Relaxed crystal structures

YTa3O9 (P21/m), relaxed in r2SCAN:
{"group": "P2_1/m", "cell": {"a": 6.41, "b": 7.594, "c": 6.263, "beta": 95.1}, "sites": [["Y", "2e", 0.4452, 0.25, 0.0478], ["Ta", "2a", 0, 0, 0], ["Ta", "4f", 0.7339, -0.0009, 0.4255], ["O", "2e", 0.0767, 0.25, 0.0365], ["O", "2e", 0.7562, 0.25, 0.4126], ["O", "2e", 0.3098, 0.25, 0.676], ["O", "4f", 0.7106, 0.0366, 0.0717], ["O", "4f", 0.04, 0.9766, 0.3189], ["O", "4f", 0.4247, 1.0565, 0.3318]]}

YTa3O9 (P21/m), relaxed in MS2:
{"group": "P2_1/m", "cell": {"a": 5.255, "b": 7.444, "c": 8.206, "beta": 92.48}, "sites": [["Y", "2e", 0.0343, 0.25, 0.4346], ["Ta", "2a", 0, 0, 0], ["Ta", "4f", 0.4718, 0.0075, 0.6971], ["O", "2e", 0.0989, 0.25, 0.9788], ["O", "2e", 0.335, 0.25, 0.6546], ["O", "2e", 0.4238, 0.25, 0.3127], ["O", "4f", 0.1474, 0.5643, 0.7841], ["O", "4f", 0.2587, 0.543, 0.467], ["O", "4f", 0.3257, 0.5558, 0.1194]]}

YTa3O9 (P21/m), relaxed in MS2:
{"group": "P2_1/m", "cell": {"a": 6.397, "b": 7.592, "c": 6.251, "beta": 95.05}, "sites": [["Y", "2e", 0.445, 0.25, 0.0479], ["Ta", "2a", 0, 0, 0], ["Ta", "4f", 0.7338, 0.999, 0.4246], ["O", "2e", 0.0759, 0.25, 0.0361], ["O", "2e", 0.7561, 0.25, 0.412], ["O", "2e", 0.3099, 0.25, 0.6765], ["O", "4f", 0.7101, 0.0365, 0.0714], ["O", "4f", 0.0402, 0.9765, 0.3191], ["O", "4f", 0.4244, 0.0562, 0.3313]]}

LiAg3O4 (P2/m), relaxed in r2SCAN:
{"group": "P2/m", "cell": {"a": 5.981, "b": 3.031, "c": 6.133, "beta": 118.73}, "sites": [["Li", "1f", 0, 0.5, 0.5], ["Ag", "1a", 0, 0, 0], ["Ag", "1e", 0.5, 0.5, 0], ["Ag", "1g", 0.5, 0, 0.5], ["O", "2n", 0.1407, 0.5, 0.2572], ["O", "2m", 0.663, 0, 0.2534]]}

LiAg3O4 (Cmmm), relaxed in r2SCAN:
{"group": "Cmmm", "cell": {"a": 5.994, "b": 10.826, "c": 3.257}, "sites": [["Li", "2a", 0, 0, 0], ["Ag", "2b", 0.5, 0, 0], ["Ag", "4f", 0.25, 0.25, 0.5], ["O", "8p", 0.2486, 0.3749, 0]]}

NaAg3O4 (P2/m), relaxed in r2SCAN:
{"group": "P2/m", "cell": {"a": 6.19, "b": 3.037, "c": 6.314, "beta": 118.74}, "sites": [["Na", "1a", 0, 0, 0], ["Ag", "1e", 0.5, 0.5, 0], ["Ag", "1f", 0, 0.5, 0.5], ["Ag", "1g", 0.5, 0, 0.5], ["O", "2m", 0.1696, 0, 0.7417], ["O", "2n", 0.3498, 0.5, 0.2538]]}

LiAg3O4 (P-1), relaxed in r2SCAN:
{"group": "P-1", "cell": {"a": 3.87, "b": 4.921, "c": 5.435, "alpha": 86.16, "beta": 89.94, "gamma": 85.35}, "sites": [["Li", "1a", 0, 0, 0], ["Ag", "1e", 0.5, 0.5, 0], ["Ag", "1f", 0.5, 0, 0.5], ["Ag", "1g", 0, 0.5, 0.5], ["O", "2i", 0.2077, 0.7392, 0.7493], ["O", "2i", 0.2613, 0.7376, 0.2494]]}
